Relaxed structures from a DFT study of an adlayer of iPr-amd on Ni(111)

They can include metastable forms and reference structures, such as a clean host or a free molecule. Learned potentials proposed many of the starting structures, and made any amorphous part.

A slab (C32H68N8Ni100, net moment 64 μB), relaxed in rev-vdW-DF2 with the first 50 atoms held:
208
Lattice="12.3637 0 0 -6.1818 10.7072 0 0 0 27.5" pbc="T T F"
Ni 0 0 6
Ni 2.473 0 6
Ni 4.946 0 6
Ni 7.418 0 6
Ni 9.891 0 6
Ni -1.236 2.141 6
Ni 1.236 2.141 6
Ni 3.709 2.141 6
Ni 6.182 2.141 6
Ni 8.655 2.141 6
Ni -2.473 4.283 6
Ni 0 4.283 6
Ni 2.473 4.283 6
Ni 4.946 4.283 6
Ni 7.418 4.283 6
Ni -3.709 6.424 6
Ni -1.236 6.424 6
Ni 1.236 6.424 6
Ni 3.709 6.424 6
Ni 6.182 6.424 6
Ni -4.946 8.566 6
Ni -2.473 8.566 6
Ni 0 8.566 6
Ni 2.473 8.566 6
Ni 4.946 8.566 6
Ni 0 1.428 8.019
Ni 2.473 1.428 8.019
Ni 4.946 1.428 8.019
Ni 7.418 1.428 8.019
Ni 9.891 1.428 8.019
Ni -1.236 3.569 8.019
Ni 1.236 3.569 8.019
Ni 3.709 3.569 8.019
Ni 6.182 3.569 8.019
Ni 8.655 3.569 8.019
Ni -2.473 5.71 8.019
Ni 0 5.71 8.019
Ni 2.473 5.71 8.019
Ni 4.946 5.71 8.019
Ni 7.418 5.71 8.019
Ni -3.709 7.852 8.019
Ni -1.236 7.852 8.019
Ni 1.236 7.852 8.019
Ni 3.709 7.852 8.019
Ni 6.182 7.852 8.019
Ni -4.946 9.993 8.019
Ni -2.473 9.993 8.019
Ni 0 9.993 8.019
Ni 2.473 9.993 8.019
Ni 4.946 9.993 8.019
Ni 1.226 0.695 10.04
Ni 3.695 0.697 10.001
Ni 8.677 0.72 10.04
Ni 11.163 0.729 10.009
Ni -0.001 2.849 10.007
Ni 4.954 2.846 10.049
Ni 2.464 2.855 10.004
Ni -1.255 4.989 10.018
Ni 1.232 5.003 9.993
Ni 6.157 4.991 10.027
Ni 8.64 4.981 10.018
Ni -2.494 7.121 10.024
Ni 0.006 7.142 9.995
Ni 7.404 7.133 10.044
Ni -3.703 9.251 10.049
Ni -1.259 9.258 10.032
Ni 1.248 9.306 10.036
Ni 3.733 9.286 10.016
Ni 6.179 0.716 10.061
Ni 7.408 2.818 10.065
Ni 9.861 2.87 10.127
Ni 3.702 5.027 10.064
Ni 2.496 7.148 10.065
Ni 4.917 7.134 10.074
Ni 6.188 9.302 10.071
Ni 10.117 0.005 11.949
Ni 3.65 2.101 11.947
Ni 1.217 2.091 12.014
Ni -1.203 2.158 12.012
Ni 7.364 4.232 11.962
Ni 0.001 4.268 11.964
Ni 2.425 4.265 11.974
Ni 4.888 4.306 12.039
Ni -1.158 6.42 11.959
Ni 1.258 6.415 11.977
Ni 6.114 6.414 12.017
Ni 8.541 6.367 12.035
Ni 0.026 8.573 11.958
Ni 2.524 8.562 12.013
Ni 5.007 8.566 12.037
Ni 7.394 8.559 12.045
Ni -3.76 10.673 11.998
Ni -1.274 10.682 11.973
Ni 7.452 0.033 12.06
Ni -2.505 8.47 12.136
Ni 6.103 2.149 12.223
Ni 8.667 2.092 12.184
Ni -2.471 4.339 12.164
Ni 3.639 6.437 12.636
Ni -5.877 10.541 13.168
H 3.986 3.608 13.545
H 10.122 0.34 13.73
N -3.077 5.614 13.672
H 1.93 9.115 13.687
N 8.139 0.919 13.83
H 4.557 0.027 13.94
H 7.578 4.478 13.942
N -2.311 7.831 13.942
H 3.679 8.807 14.007
H 1.502 2.058 14.07
H 0.63 5.877 14.139
N 6.159 2.026 14.206
H 5.459 4.483 14.231
H 0.147 7.857 14.162
H 0.161 9.624 14.219
H 1.845 4.614 14.303
C 9.243 0.117 14.414
H -1.07 2.123 14.353
C -2.328 6.574 14.351
C 2.794 9.337 14.364
H -3.284 10.191 14.434
H -0.174 3.627 14.497
C 4.605 3.83 14.466
H 9.494 3.057 14.633
C 8.369 4.889 14.617
N 3.454 6.564 14.614
H 5.48 8.669 14.561
C 7.099 1.228 14.664
C -2.221 10.179 14.7
H 5.44 6.246 14.836
C -0.177 8.73 14.757
C 1.342 5.421 14.861
C -1.691 8.776 14.887
N 0.727 0.374 14.992
C 0.956 1.843 15.032
H 4.23 1.823 14.989
C -0.332 2.653 14.976
C 5.07 2.528 15.067
H 3.921 4.391 15.102
H 7.455 6.791 15.137
C 8.941 3.686 15.338
H 2.529 8.876 15.329
C 2.323 6.425 15.374
C 4.685 6.802 15.409
C 5.253 8.197 15.535
H 4.06 0.018 15.649
H -1.398 5.106 15.584
C 7.692 5.822 15.595
C -1.624 6.171 15.619
H 10.905 0.357 15.705
H 8.099 3.106 15.731
H 0.756 4.994 15.673
H -0.682 6.709 15.737
H 0.352 8.669 15.713
C 9.824 0.501 15.782
H 2.385 3.257 15.834
H 6.773 5.339 15.931
H -2.002 8.461 15.894
C 7.026 0.603 16.039
H -0.769 2.814 15.975
H 6.216 8.114 16.044
H 9.641 1.541 16.062
C 1.894 2.33 16.147
H 4.606 8.849 16.131
H 1.405 10.38 16.071
H 9.575 3.95 16.194
C -5.213 10.477 16.245
H 5.989 0.36 16.28
H 2.671 1.587 16.367
N -4.43 9.461 16.365
H 8.293 5.994 16.498
H -2.223 6.374 16.519
N 2.177 7.137 16.467
C 5.334 2.795 16.566
H 3.281 10.557 16.59
H 6.278 3.335 16.731
H 7.424 1.261 16.823
H 4.529 3.44 16.936
C 4.637 6.238 16.85
H 4.007 5.346 16.952
H 1.361 2.549 17.082
H -0.307 1.289 17.213
H 5.326 1.904 17.199
H 5.65 5.979 17.187
C 0.222 0.363 17.445
H -3.563 7.905 17.351
H -0.012 5.276 17.507
H 4.246 6.991 17.545
H -0.355 7.895 17.622
C -4.047 8.854 17.646
H 1.641 4.639 17.73
C 1.56 6.827 17.743
H -2.105 9.869 17.656
H 5.649 10.339 17.769
C 0.949 5.442 18.016
H 1.045 8.925 18.03
C 0.592 7.934 18.182
H 6.358 8.001 18.189
H 0.896 0.548 18.291
C -2.95 9.684 18.335
H 2.405 6.887 18.47
C 7.24 8.439 18.672
H -3.33 10.659 18.676
H 0.762 5.35 19.098
H -2.564 9.145 19.215
H 7.672 7.671 19.333
H 0.351 7.827 19.251
H 6.91 9.269 19.31
